Relaxed point defects in LuSc3S8Ag4 (Pm)

Each is one defect in a periodic cell, named by the atoms that it adds and removes. Nearby atoms may have rearranged, and its site needn't be the most stable one. Unless it was free, the lattice is the bulk crystal's, which may come from another functional.

S in place of one Sc atom (Ag16Lu4S33Sc11, charge -1), loosely relaxed in r2SCAN:
64
Lattice="-0.0029 7.6907 -6.5881 -0.0029 -7.6907 -6.5881 -12.8844 0 -0.0055" pbc="T T T"
Lu -11.136 0.005 -13.108
Ag -7.405 -0.212 -12.639
S -2.966 -0.092 -12.047
S -6.057 1.913 -11.329
S -5.945 -2.001 -11.223
S -9.343 -0.032 -11.099
Ag -1.371 0.35 -10.214
Sc -4.696 0.016 -10.093
Ag -1.467 3.502 -10.147
Sc -8.209 1.921 -9.886
Sc -4.756 -3.859 -9.784
Sc -8.189 -1.92 -9.821
Ag -12.002 -1.615 -9.374
Ag -11.998 1.977 -9.32
S -3.517 1.917 -9.053
S -3.548 -1.886 -8.666
S -6.886 0.028 -8.605
S -6.893 3.812 -8.609
S -6.956 -3.814 -8.484
S -0.541 -3.887 -7.918
S -9.951 -1.946 -7.934
S -0.512 -0.021 -7.927
S -9.92 1.918 -7.948
S -0.5 3.869 -7.909
S -9.949 5.78 -7.922
S -9.818 -5.775 -7.781
Ag -5.606 -5.782 -7.152
Ag -5.278 1.878 -7.176
Ag -5.367 -1.716 -7.016
Ag -5.404 5.52 -7.031
Sc -1.678 -1.929 -6.78
Sc -1.678 5.776 -6.771
Sc -1.782 -5.766 -6.627
Lu -11.135 -3.853 -6.53
Lu -11.133 0.011 -6.547
Lu -11.119 3.825 -6.53
Ag -7.448 0.255 -6.211
Ag -7.446 3.498 -6.222
S -2.809 1.907 -6.101
Ag -7.388 -3.654 -6.047
S -2.965 -3.753 -5.465
S -12.467 -5.767 -5.187
S -12.449 -1.932 -5.232
S -12.391 1.92 -5.248
S -12.448 5.774 -5.227
S -2.798 0.118 -5.003
S -2.814 3.703 -5.012
S -5.945 -1.854 -4.629
S -5.91 1.913 -4.566
S -9.34 -3.813 -4.52
S -9.25 0.01 -4.546
S -9.234 3.839 -4.548
Ag -0.565 0.086 -3.764
Ag -0.59 3.756 -3.773
Sc -4.708 -3.885 -3.505
Sc -8.197 -1.925 -3.238
Sc -4.744 -0.003 -3.186
Sc -8.102 1.92 -3.216
Ag -11.232 1.93 -3.139
Ag -11.984 -2.257 -2.797
S -3.553 -1.979 -2.065
S -3.578 1.916 -1.962
S -6.956 -0.039 -1.898
S -0.537 0.04 -1.323

S in place of one Sc atom (Ag16Lu4S33Sc11, charge -3), loosely relaxed in r2SCAN:
64
Lattice="-0.0029 7.6907 -6.5881 -0.0029 -7.6907 -6.5881 -12.8844 0 -0.0055" pbc="T T T"
Lu -11.166 -0.005 -13.14
S -3.021 0 -12.065
S -6.045 1.917 -11.34
S -5.949 -1.997 -11.196
S -9.276 -0.023 -11.194
Ag -1.377 0.133 -10.279
Sc -4.728 0.013 -10.08
Ag -1.712 3.181 -9.959
Sc -8.203 -1.915 -9.853
Sc -8.186 1.922 -9.912
Sc -4.738 -3.789 -9.68
Ag -12.024 -1.715 -9.436
Ag -12.111 1.946 -9.273
S -3.706 1.902 -8.871
S -6.919 3.824 -8.651
S -6.951 0.023 -8.635
S -6.999 -3.818 -8.482
S -3.617 -1.825 -8.517
S -0.288 4.164 -8.22
S -9.961 -1.968 -7.988
S -0.527 -0.09 -7.999
S -9.95 1.903 -7.989
S -9.926 -5.791 -7.915
S -0.55 -3.875 -7.854
S -9.845 5.814 -7.901
Ag -5.628 -5.949 -7.164
Ag -5.544 -1.586 -7.019
Ag -5.224 4.998 -6.901
Sc -1.835 5.664 -6.697
Sc -1.757 -5.766 -6.63
Sc -1.731 -1.916 -6.629
Lu -11.161 -0.047 -6.624
Lu -11.169 3.852 -6.632
Lu -11.15 -3.858 -6.544
Ag -4.196 1.125 -6.547
Ag -7.233 0.639 -6.257
S -3.012 3.48 -6.303
Ag -7.655 3.58 -6.349
Ag -7.417 7.092 -6.232
Ag -7.373 -3.766 -6.046
S -2.957 -3.861 -5.413
S -12.514 1.904 -5.445
S -12.44 5.751 -5.28
S -12.43 -5.791 -5.182
S -12.416 -1.926 -5.244
S -2.868 -0.308 -5.07
S -6.014 -1.894 -4.65
S -9.172 0.038 -4.689
S -5.873 2.018 -4.576
S -9.298 3.819 -4.569
S -9.359 -3.822 -4.534
S -2.644 4.374 -4.483
Ag -0.906 0.43 -3.716
Ag -0.417 3.447 -3.647
Sc -4.733 -3.845 -3.491
Ag -11.144 1.579 -3.417
Sc -8.191 -1.916 -3.276
Sc -4.642 0.008 -3.349
Sc -8.076 1.911 -3.222
Ag -11.835 -1.69 -2.861
S -3.623 -1.922 -2.101
S -6.917 -0.033 -2
S -3.58 1.925 -1.985
S -0.575 0.015 -1.32

S in place of one Sc atom (Ag16Lu4S33Sc11, charge +2, atomic moments summing to 0.8 μB), loosely relaxed in r2SCAN:
64
Lattice="-0.0029 7.6907 -6.5881 -0.0029 -7.6907 -6.5881 -12.8844 0 -0.0055" pbc="T T T"
Lu -11.088 -0.001 -13.115
Ag -7.393 0.009 -12.722
S -2.935 0.004 -12.169
S -6.054 -1.978 -11.239
S -6.058 1.966 -11.231
S -9.299 -0.002 -11.099
Ag -1.386 0.013 -10.27
Sc -8.206 -1.996 -9.896
Sc -8.218 1.997 -9.895
Ag -11.793 -1.603 -9.53
Ag -11.793 1.655 -9.526
S -4.806 0 -9.267
S -6.906 -3.813 -8.562
S -3.757 -1.714 -8.589
S -3.757 1.715 -8.594
S -6.914 3.811 -8.564
S -6.752 0.001 -8.419
S -0.597 -3.758 -7.981
S -0.598 3.753 -7.971
S -9.937 -5.752 -7.904
S -9.92 -1.897 -7.925
S -0.553 0.002 -7.938
S -9.918 1.891 -7.924
S -9.942 5.741 -7.902
Ag -4.993 -6.062 -6.806
Sc -1.76 -5.791 -6.79
Ag -5.107 -2.959 -6.806
Ag -5.113 2.943 -6.806
Sc -1.765 5.792 -6.784
Ag -5.007 6.068 -6.82
Lu -11.14 -3.826 -6.563
Sc -1.705 -1.878 -6.55
Lu -11.138 3.822 -6.557
Lu -11.066 0.002 -6.51
Sc -1.703 1.876 -6.536
Ag -7.576 -4.37 -6.236
Ag -7.58 4.361 -6.234
Ag -7.22 -0.003 -6.029
S -2.962 -3.853 -5.411
S -2.988 -0.003 -5.386
S -2.961 3.851 -5.406
S -12.52 -5.774 -5.278
S -12.519 5.773 -5.279
S -12.46 -1.92 -5.188
S -12.458 1.913 -5.181
S -5.984 -1.901 -4.664
S -5.983 1.894 -4.663
S -9.352 -3.801 -4.55
S -9.272 0.003 -4.547
S -9.358 3.807 -4.537
Ag -1.042 -4.033 -3.796
Ag -1.073 -0.01 -3.843
Ag -1.018 4.022 -3.81
Sc -4.815 -3.814 -3.487
Sc -4.811 3.803 -3.488
Sc -4.708 -0.008 -3.392
Sc -8.168 -1.908 -3.248
Sc -8.164 1.91 -3.247
Ag -11.964 -2.048 -2.761
Ag -11.966 2.036 -2.751
S -3.531 -1.981 -2.158
S -3.534 1.965 -2.158
S -6.884 -0.003 -1.966
S -0.471 -0.003 -1.45

S in place of one Sc atom (Ag16Lu4S33Sc11, charge -2, atomic moments summing to 0.7 μB), loosely relaxed in r2SCAN:
64
Lattice="-0.0029 7.6907 -6.5881 -0.0029 -7.6907 -6.5881 -12.8844 0 -0.0055" pbc="T T T"
Lu -11.156 0.002 -13.138
Ag -7.449 -0.467 -12.772
S -3.014 -0.034 -12.06
S -6.043 1.906 -11.345
S -5.964 -2.01 -11.192
S -9.305 -0.018 -11.163
Ag -1.336 0.114 -10.301
Sc -4.739 0.008 -10.075
Ag -1.698 3.149 -9.985
Sc -8.187 1.922 -9.894
Sc -8.217 -1.909 -9.843
Sc -4.792 -3.818 -9.647
Ag -12.034 -1.729 -9.422
Ag -12.085 1.922 -9.293
S -3.703 1.912 -8.875
S -6.911 3.831 -8.65
S -6.941 0.018 -8.628
S -7.017 -3.818 -8.459
S -3.619 -1.832 -8.541
S -0.327 4.084 -8.163
S -9.972 -1.974 -7.98
S -0.536 -0.091 -7.997
S -9.95 1.897 -7.976
S -9.932 -5.794 -7.926
S -0.568 -3.88 -7.883
S -9.864 5.808 -7.908
Ag -5.64 -5.902 -7.178
Ag -5.498 -1.541 -6.998
Ag -5.297 5.268 -6.966
Sc -1.734 5.708 -6.725
Sc -1.774 -5.777 -6.623
Lu -11.15 -3.875 -6.55
Sc -1.739 -1.916 -6.648
Lu -11.167 -0.054 -6.617
Ag -3.982 1.144 -6.559
Lu -11.137 3.849 -6.613
Ag -7.239 0.661 -6.26
Ag -7.632 3.611 -6.346
S -3.22 3.654 -6.318
Ag -7.365 -3.74 -6.023
S -2.962 -3.861 -5.423
S -12.523 1.905 -5.449
S -12.423 5.749 -5.272
S -12.45 -5.786 -5.19
S -12.434 -1.945 -5.246
S -2.868 -0.33 -5.027
S -9.173 0.034 -4.686
S -6.019 -1.882 -4.647
S -5.86 2.009 -4.579
S -9.28 3.808 -4.564
S -9.363 -3.839 -4.538
S -2.647 4.32 -4.507
Ag -0.836 0.339 -3.75
Ag -0.404 3.388 -3.642
Sc -4.745 -3.855 -3.52
Ag -11.111 1.536 -3.447
Sc -8.207 -1.938 -3.283
Sc -4.674 0.013 -3.327
Sc -8.068 1.902 -3.216
Ag -11.855 -1.813 -2.853
S -3.586 -1.939 -2.114
S -6.922 -0.055 -1.973
S -3.582 1.918 -1.983
S -0.564 0.028 -1.335

Ag in place of one S atom (Ag17Lu4S31Sc12, charge +1), loosely relaxed in r2SCAN:
64
Lattice="-0.0029 7.6907 -6.5881 -0.0029 -7.6907 -6.5881 -12.8844 0 -0.0055" pbc="T T T"
Lu -11.063 -0.001 -13.173
Ag -6.964 0.515 -12.052
S -2.9 -0.019 -11.853
S -5.938 -1.909 -11.247
S -9.282 0.027 -11.157
Ag -0.955 0.04 -10.327
Sc -8.179 -1.89 -9.876
Sc -4.6 -0.218 -9.804
Sc -8.368 1.924 -9.723
Ag -11.799 1.943 -9.479
Ag -11.89 -1.985 -9.412
S -3.591 1.923 -8.751
S -6.875 3.776 -8.65
S -6.966 -3.774 -8.607
S -3.549 -2.046 -8.565
S -6.875 0.076 -8.649
S -9.917 -5.769 -7.947
S -0.542 -3.838 -7.931
S -9.939 -1.888 -7.926
S -0.564 0.001 -7.906
S -0.568 3.845 -7.905
S -9.937 5.729 -7.927
S -9.998 1.928 -7.847
Ag -5.863 -5.762 -7.581
Ag -5.574 -2.18 -7.079
Ag -5.589 6.006 -7.088
Ag -5.334 1.933 -7.03
Sc -1.734 -5.766 -6.677
Sc -1.835 1.922 -6.662
Lu -11.061 -3.85 -6.58
Sc -1.783 -1.894 -6.63
Sc -1.789 5.74 -6.626
Lu -11.145 -0.03 -6.49
Lu -11.152 3.875 -6.483
Ag -7.415 -0.007 -6.238
Ag -7.439 3.839 -6.249
Ag -6.955 -4.354 -5.458
S -2.975 0.001 -5.369
S -2.975 3.844 -5.368
S -12.44 -5.769 -5.261
S -2.903 -3.825 -5.275
Ag -4.575 -5.772 -5.236
S -12.47 -1.965 -5.221
S -12.514 1.918 -5.225
S -12.475 5.812 -5.219
S -5.936 -1.933 -4.656
S -5.969 1.925 -4.664
S -9.275 -3.863 -4.573
S -9.269 -0.007 -4.584
S -9.272 3.864 -4.579
Ag -1.095 0.029 -3.754
Ag -1.086 3.803 -3.764
Ag -0.978 -3.884 -3.732
Sc -4.723 0.046 -3.38
Sc -4.721 3.799 -3.379
Sc -8.179 -1.941 -3.288
Sc -8.176 1.928 -3.275
Sc -4.592 -3.631 -3.21
Ag -11.889 -1.876 -2.824
Ag -11.883 1.913 -2.835
S -3.548 -1.796 -1.976
S -6.964 -0.066 -2.015
S -3.552 1.922 -2.038
S -0.54 -0.01 -1.337

Ag in place of one S atom (Ag17Lu4S31Sc12, charge +3), loosely relaxed in r2SCAN:
64
Lattice="-0.0029 7.6907 -6.5881 -0.0029 -7.6907 -6.5881 -12.8844 0 -0.0055" pbc="T T T"
Ag -7.525 -0.054 -12.837
S -2.852 0.027 -11.914
S -5.878 -1.862 -11.274
S -5.848 1.934 -11.199
S -9.281 0.042 -11.134
Ag -1.953 1.926 -10.393
Ag -1.055 -0.703 -10.249
Sc -8.089 -1.916 -9.908
Sc -4.674 0.002 -9.891
Sc -8.089 1.934 -9.846
Ag -11.761 -2.595 -9.576
Ag -12.157 1.936 -9.203
S -3.43 -1.939 -8.691
S -6.849 -3.821 -8.598
S -6.88 -0.028 -8.565
S -6.877 3.901 -8.577
S -3.63 1.931 -8.478
S -9.921 -1.848 -8.064
S -9.936 5.697 -8.07
S -0.493 0.021 -7.981
S -9.918 1.926 -8.019
S -0.494 3.851 -7.973
S -9.893 -5.774 -7.9
S -0.399 -3.958 -7.739
Ag -5.342 -2.068 -7.125
Ag -5.781 1.959 -7.137
Ag -5.293 5.907 -7.088
Ag -5.382 -5.921 -7.008
Sc -2.026 -5.752 -6.888
Sc -1.705 -1.898 -6.684
Sc -1.712 5.766 -6.679
Lu -10.848 -3.685 -6.628
Lu -11.046 0.046 -6.581
Sc -1.778 1.938 -6.637
Lu -11.047 3.796 -6.57
Lu -10.869 7.529 -6.614
Ag -7.432 -3.975 -6.207
Ag -7.439 4.121 -6.182
Ag -7.386 -0.207 -6.148
S -2.826 -3.848 -5.31
S -12.365 -1.927 -5.296
S -2.818 -0.015 -5.329
S -12.448 1.924 -5.29
S -2.825 3.879 -5.324
S -12.378 5.776 -5.281
S -5.873 -1.97 -4.705
S -5.879 1.93 -4.689
S -9.268 -3.874 -4.557
S -9.257 0.026 -4.562
S -9.259 3.851 -4.556
Ag -0.964 -3.167 -3.679
Sc -4.681 -0.048 -3.494
Sc -4.683 3.9 -3.478
Ag -1.341 0.343 -3.398
Ag -1.282 3.477 -3.444
Sc -4.663 -3.829 -3.317
Sc -8.092 -1.913 -3.344
Sc -8.046 1.941 -3.288
Ag -11.727 -1.175 -3.025
Ag -11.619 1.914 -3.023
S -3.613 1.928 -2.154
S -3.429 -1.891 -2.105
S -6.846 -0.011 -2.025
S -0.397 0.134 -1.135

Ag in place of one S atom (Ag17Lu4S31Sc12, charge -1), loosely relaxed in r2SCAN:
64
Lattice="-0.0029 7.6907 -6.5881 -0.0029 -7.6907 -6.5881 -12.8844 0 -0.0055" pbc="T T T"
Lu -11.092 0.005 -13.132
Ag -7.486 0.514 -12.718
S -2.982 0.076 -11.875
Ag -5.508 1.963 -11.414
S -5.902 -1.848 -11.197
S -9.309 0.013 -11.131
Ag -1.121 0.173 -10.269
Sc -8.159 -1.893 -9.891
Sc -8.027 1.935 -9.867
Sc -4.622 -0.036 -9.706
Sc -4.619 3.906 -9.668
Ag -11.713 1.898 -9.538
Ag -11.911 -1.754 -9.419
S -6.93 -3.792 -8.683
S -3.531 -2.006 -8.548
S -6.899 -0.002 -8.545
S -3.494 1.928 -8.481
S -6.902 3.863 -8.531
S -9.915 -5.764 -7.949
S -0.539 -3.843 -7.92
S -9.943 -1.94 -7.937
S -0.532 -0.006 -7.888
S -9.899 1.931 -7.926
S -0.536 3.872 -7.881
S -9.946 5.788 -7.936
Ag -5.53 -5.778 -7.496
Ag -5.629 1.917 -7.145
Ag -5.245 -2.755 -6.862
Ag -5.252 6.532 -6.891
Sc -1.835 -5.753 -6.695
Sc -1.808 -1.942 -6.621
Lu -11.062 0.009 -6.551
Sc -1.759 1.936 -6.571
Sc -1.798 5.809 -6.602
Lu -11.096 -3.844 -6.539
Lu -11.075 3.839 -6.549
Ag -7.541 -4.397 -6.184
Ag -7.274 -0.36 -6.132
Ag -7.275 4.183 -6.116
S -12.485 -5.764 -5.273
S -2.972 -3.903 -5.283
S -2.92 -0.022 -5.344
S -2.918 3.888 -5.336
S -12.448 -1.922 -5.242
S -12.41 1.921 -5.201
S -12.445 5.783 -5.232
S -5.91 1.931 -4.686
S -9.299 -3.836 -4.551
S -5.898 -1.986 -4.601
S -9.248 -0.009 -4.602
S -9.263 3.874 -4.598
Ag -0.973 3.901 -3.775
Ag -1.121 -4.069 -3.663
Ag -1.031 -0.143 -3.737
Sc -4.682 0.004 -3.425
Sc -4.679 3.85 -3.417
Sc -8.154 -1.932 -3.299
Sc -8.117 1.935 -3.34
Ag -11.883 -2.131 -2.858
Ag -11.952 1.874 -2.773
S -3.441 1.927 -2.181
S -6.932 -0.039 -2.09
S -3.5 -1.809 -1.965
S -0.532 0.014 -1.321

Ag in place of one S atom (Ag17Lu4S31Sc12, charge -3), loosely relaxed in r2SCAN:
64
Lattice="-0.0029 7.6907 -6.5881 -0.0029 -7.6907 -6.5881 -12.8844 0 -0.0055" pbc="T T T"
Ag -7.501 0.451 -12.747
S -2.84 0.058 -11.714
Ag -5.557 1.9 -11.417
S -5.96 -2.037 -11.208
S -9.363 -0.008 -11.194
Ag -0.861 0.428 -10.216
Ag -0.678 3.442 -10.199
Ag -11.135 1.789 -9.973
Sc -7.906 1.909 -9.957
Sc -8.155 -1.945 -9.913
Sc -4.703 3.912 -9.769
Sc -4.732 -0.088 -9.745
Ag -11.905 -1.688 -9.48
S -7.123 -3.869 -8.67
S -6.942 3.867 -8.557
S -6.962 -0.038 -8.54
S -3.583 1.915 -8.504
S -3.73 -2.042 -8.397
S -10.053 -5.767 -8.03
S -9.99 -1.893 -7.974
S -9.98 5.721 -7.951
S -0.621 -3.825 -7.921
S -0.623 -0.005 -7.853
S -9.9 1.936 -7.9
S -0.639 3.891 -7.839
Ag -5.494 -5.772 -7.519
Ag -5.657 1.928 -7.132
Sc -1.99 -5.724 -6.696
Lu -11.116 -3.816 -6.621
Sc -1.882 -1.902 -6.611
Lu -11.141 0.037 -6.585
Sc -1.875 1.951 -6.577
Lu -11.174 3.803 -6.567
Sc -1.89 5.786 -6.594
Ag -4.976 7.065 -6.503
Ag -4.875 -3.309 -6.431
Ag -7.415 4.123 -6.153
Ag -7.464 -4.264 -6.146
Ag -7.393 -0.252 -6.127
S -12.527 -5.771 -5.415
S -12.481 -1.917 -5.28
S -2.989 -0.002 -5.301
S -2.982 3.879 -5.276
S -12.49 5.791 -5.26
S -12.507 1.914 -5.207
S -2.721 -3.824 -5.065
S -5.99 1.92 -4.684
S -9.341 -3.862 -4.612
S -5.946 -1.829 -4.634
S -9.38 -0.045 -4.621
S -9.383 3.876 -4.626
Ag -1.006 4.003 -3.774
Ag -1.118 -0.273 -3.712
Sc -8.216 1.916 -3.41
Sc -8.139 -1.926 -3.331
Sc -4.789 -0.006 -3.317
Sc -4.79 3.839 -3.302
Ag -11.8 -2.049 -2.954
Ag -12.142 1.862 -2.775
S -3.438 1.908 -2.233
S -7.13 -0.002 -2.091
S -3.71 -1.818 -1.826
S -0.629 0.01 -1.313
Lu -11.114 -0.028 -0.034

Ag in place of one S atom (Ag17Lu4S31Sc12, charge +2, atomic moments summing to 0.5 μB), relaxed in r2SCAN:
64
Lattice="-0.0029 7.6907 -6.5881 -0.0029 -7.6907 -6.5881 -12.8844 0 -0.0055" pbc="T T T"
Ag -7.539 -0.14 -12.804
S -2.848 -0.002 -11.878
S -5.91 -1.87 -11.242
S -5.871 1.94 -11.204
S -9.296 0.032 -11.097
Ag -1.869 1.931 -10.4
Ag -0.731 -0.516 -10.312
Sc -8.127 -1.928 -9.87
Sc -4.655 0.01 -9.899
Ag -11.923 1.902 -9.931
Sc -8.093 1.944 -9.823
Ag -11.735 -2.6 -9.534
S -3.47 -1.928 -8.674
S -6.876 -3.825 -8.58
S -6.89 -0.017 -8.562
S -6.888 3.898 -8.571
S -3.619 1.941 -8.508
S -10.044 1.929 -8.137
S -9.919 -1.932 -7.971
S -0.506 0.04 -7.954
S -0.516 3.832 -7.951
S -9.936 5.786 -7.986
S -9.924 -5.771 -7.838
S -0.467 -3.926 -7.764
Ag -5.334 -2.095 -7.071
Ag -5.734 1.952 -7.111
Ag -5.435 -5.971 -7.019
Ag -5.243 5.893 -7.026
Sc -2.02 -5.751 -6.82
Sc -1.737 -1.859 -6.686
Sc -1.74 5.731 -6.683
Lu -11.048 0.051 -6.629
Sc -1.762 1.939 -6.646
Lu -11.063 3.802 -6.629
Lu -10.974 -3.749 -6.522
Lu -10.982 7.592 -6.508
Ag -7.434 -4.003 -6.173
Ag -7.417 -0.205 -6.168
Ag -7.44 4.115 -6.188
S -2.833 -3.815 -5.285
S -12.389 -1.846 -5.285
S -2.866 0.013 -5.328
S -12.426 1.926 -5.275
S -2.868 3.86 -5.322
S -12.398 5.7 -5.276
S -5.907 -1.944 -4.675
S -5.909 1.938 -4.661
S -9.272 0.037 -4.573
S -9.274 3.846 -4.576
S -9.28 -3.853 -4.526
Ag -0.686 -3.339 -3.732
Sc -4.681 -0.026 -3.455
Ag -1.223 0.373 -3.517
Ag -1.193 3.507 -3.538
Sc -4.688 3.893 -3.436
Sc -4.653 -3.822 -3.337
Sc -8.127 -1.895 -3.308
Sc -8.082 1.944 -3.268
Ag -11.614 1.932 -2.993
Ag -11.757 -1.208 -2.949
S -3.454 -1.891 -2.101
S -3.617 1.936 -2.104
S -6.873 0 -2.008
S -0.463 0.109 -1.164

Ag in place of one S atom (Ag17Lu4S31Sc12, charge -2, atomic moments summing to 0.7 μB), loosely relaxed in r2SCAN:
64
Lattice="-0.0029 7.6907 -6.5881 -0.0029 -7.6907 -6.5881 -12.8844 0 -0.0055" pbc="T T T"
Ag -7.502 0.46 -12.724
S -2.834 0.081 -11.739
Ag -5.522 1.94 -11.433
S -5.93 -1.943 -11.232
S -9.34 0.035 -11.156
Ag -0.735 0.264 -10.289
Ag -1.007 3.31 -10.168
Sc -8.131 -1.888 -9.919
Sc -7.926 1.927 -9.904
Ag -11.251 2.052 -9.857
Sc -4.666 -0.056 -9.727
Sc -4.671 3.925 -9.72
Ag -11.891 -1.895 -9.43
S -7.016 -3.809 -8.668
S -3.633 -2.024 -8.47
S -6.91 -0.02 -8.538
S -3.539 1.931 -8.5
S -6.918 3.887 -8.543
S -9.979 -5.755 -8.001
S -9.939 -1.879 -7.953
S -9.983 5.771 -7.991
S -0.568 -3.828 -7.939
S -0.58 -0.003 -7.88
S -9.874 1.944 -7.892
S -0.576 3.889 -7.849
Ag -5.558 -5.76 -7.55
Ag -5.642 1.943 -7.145
Sc -1.893 -5.75 -6.71
Lu -11.089 -3.795 -6.62
Ag -4.996 -3.151 -6.616
Sc -1.826 -1.909 -6.628
Sc -1.802 1.93 -6.577
Lu -11.091 3.855 -6.57
Sc -1.84 5.8 -6.592
Ag -4.939 7.05 -6.583
Lu -11.096 7.684 -6.596
Lu -11.122 0.041 -6.55
Ag -7.528 -4.33 -6.152
Ag -7.352 -0.254 -6.123
Ag -7.369 4.149 -6.135
S -12.491 -5.74 -5.375
S -12.462 -1.923 -5.263
S -2.929 -0.014 -5.311
S -2.955 3.879 -5.327
S -2.865 -3.885 -5.192
S -12.446 1.943 -5.207
S -12.462 5.797 -5.238
S -5.937 1.931 -4.689
S -9.334 -3.846 -4.569
S -5.932 -1.884 -4.638
S -9.318 -0.017 -4.6
S -9.317 3.894 -4.594
Ag -1.017 3.903 -3.789
Ag -1.032 -0.28 -3.732
Sc -4.727 -0.007 -3.379
Sc -8.144 1.934 -3.377
Sc -4.73 3.864 -3.375
Sc -8.132 -1.915 -3.322
Ag -11.9 -2.32 -2.906
Ag -12.049 1.837 -2.778
S -3.448 1.929 -2.191
S -7.015 -0.012 -2.079
S -3.626 -1.801 -1.871
S -0.576 0.007 -1.323

Ag in place of one Lu atom (Ag17Lu3S32Sc12, charge -2), loosely relaxed in r2SCAN:
64
Lattice="-0.0029 7.6907 -6.5881 -0.0029 -7.6907 -6.5881 -12.8844 0 -0.0055" pbc="T T T"
Ag -7.604 0.012 -12.765
S -2.958 0.002 -11.906
S -5.933 -1.905 -11.178
S -5.933 1.914 -11.175
S -9.296 0.007 -10.977
Ag -0.929 -0.009 -10.4
Sc -4.647 0.001 -9.917
Sc -8.149 -1.879 -9.785
Sc -8.148 1.897 -9.784
Ag -11.639 -1.81 -9.549
Ag -11.659 1.811 -9.535
S -6.879 -3.849 -8.578
S -3.527 -1.929 -8.628
S -3.521 1.933 -8.634
S -6.883 3.86 -8.568
S -6.852 0.003 -8.498
S -9.969 -5.636 -8.058
S -9.973 5.648 -8.06
S -0.594 -3.845 -7.931
S -9.92 -1.916 -7.854
S -0.571 0.003 -7.928
S -9.918 1.914 -7.857
S -0.592 3.851 -7.933
Ag -5.46 -5.852 -7.006
Ag -5.419 -2.055 -7.031
Ag -5.407 2.031 -7.037
Ag -5.455 5.893 -7.007
Sc -1.768 -5.787 -6.626
Sc -1.786 -1.922 -6.629
Sc -1.784 1.932 -6.629
Sc -1.76 5.8 -6.63
Lu -11.172 -3.913 -6.529
Lu -11.151 0 -6.516
Lu -11.165 3.908 -6.534
Ag -7.537 -3.957 -6.228
Ag -7.492 3.947 -6.2
Ag -7.34 -0.001 -6.08
S -2.995 0.005 -5.373
S -2.943 -3.832 -5.324
S -2.939 3.845 -5.328
S -12.503 -5.813 -5.241
S -12.482 -1.922 -5.223
S -12.483 1.925 -5.223
S -12.494 5.819 -5.247
S -5.947 -1.929 -4.62
S -9.302 0.006 -4.557
S -5.945 1.94 -4.624
S -9.294 3.912 -4.552
S -9.299 -3.9 -4.549
Ag -0.922 -4.069 -3.816
Ag -0.922 4.084 -3.814
Ag -1.346 0.012 -3.612
Sc -4.65 -3.837 -3.353
Sc -4.643 3.842 -3.358
Sc -8.217 -1.945 -3.268
Sc -4.712 0 -3.343
Sc -8.214 1.957 -3.274
Ag -12.085 -1.86 -2.769
Ag -12.078 1.871 -2.772
S -3.581 -1.915 -2.027
S -6.956 0.005 -1.98
S -3.584 1.921 -2.024
S -0.567 0.006 -1.323
Ag -10.582 0.008 -0.078

Ag in place of one Lu atom (Ag17Lu3S32Sc12, charge -1, atomic moments summing to 0.8 μB), loosely relaxed in r2SCAN:
64
Lattice="-0.0029 7.6907 -6.5881 -0.0029 -7.6907 -6.5881 -12.8844 0 -0.0055" pbc="T T T"
Ag -7.409 0.059 -12.684
S -2.988 -0.001 -11.929
S -5.954 -1.924 -11.182
S -5.953 1.925 -11.171
S -9.276 0.013 -10.996
Ag -0.995 -0.006 -10.393
Sc -4.672 -0.004 -9.92
Sc -8.171 -1.883 -9.773
Sc -8.17 1.911 -9.763
Ag -11.655 -1.742 -9.537
Ag -11.663 1.745 -9.531
S -6.86 -3.862 -8.584
S -3.55 -1.94 -8.634
S -3.539 1.934 -8.644
S -6.867 3.87 -8.552
S -6.863 0.004 -8.502
S -10.01 -5.634 -8.091
S -10.025 5.608 -8.121
S -0.581 -3.844 -7.927
S -0.567 0.004 -7.942
S -0.57 3.851 -7.925
S -9.928 -1.937 -7.838
S -9.922 1.926 -7.836
Ag -5.296 -5.735 -6.952
Ag -5.454 -2.129 -7.035
Ag -5.424 2.09 -7.038
Ag -5.333 5.899 -6.979
Sc -1.792 -1.917 -6.666
Sc -1.783 1.932 -6.664
Sc -1.772 -5.741 -6.587
Sc -1.767 5.755 -6.593
Lu -11.161 -3.926 -6.501
Lu -11.147 0.004 -6.532
Lu -11.148 3.909 -6.496
Ag -7.664 -4.165 -6.315
Ag -7.544 4.09 -6.222
Ag -7.298 -0.011 -6.074
S -3.001 0.011 -5.405
S -2.942 -3.823 -5.322
S -2.937 3.836 -5.327
S -12.524 -5.816 -5.228
S -12.489 -1.919 -5.231
S -12.489 1.916 -5.223
S -12.507 5.827 -5.235
S -5.967 -1.959 -4.634
S -9.286 0.009 -4.57
S -5.964 1.949 -4.638
S -9.297 -3.898 -4.543
S -9.303 3.913 -4.537
Ag -0.87 -3.99 -3.81
Ag -0.865 4.008 -3.816
Sc -4.654 -3.835 -3.357
Sc -4.799 -0.011 -3.401
Ag -1.641 0.014 -3.419
Sc -4.638 3.829 -3.369
Sc -8.212 -1.934 -3.262
Sc -8.219 1.946 -3.273
Ag -12.105 -1.575 -2.817
Ag -12.099 1.632 -2.801
S -3.54 -1.88 -2.074
S -3.541 1.875 -2.077
S -6.949 0.003 -1.961
S -0.573 0.01 -1.27
Ag -10.294 -0.032 -0.124
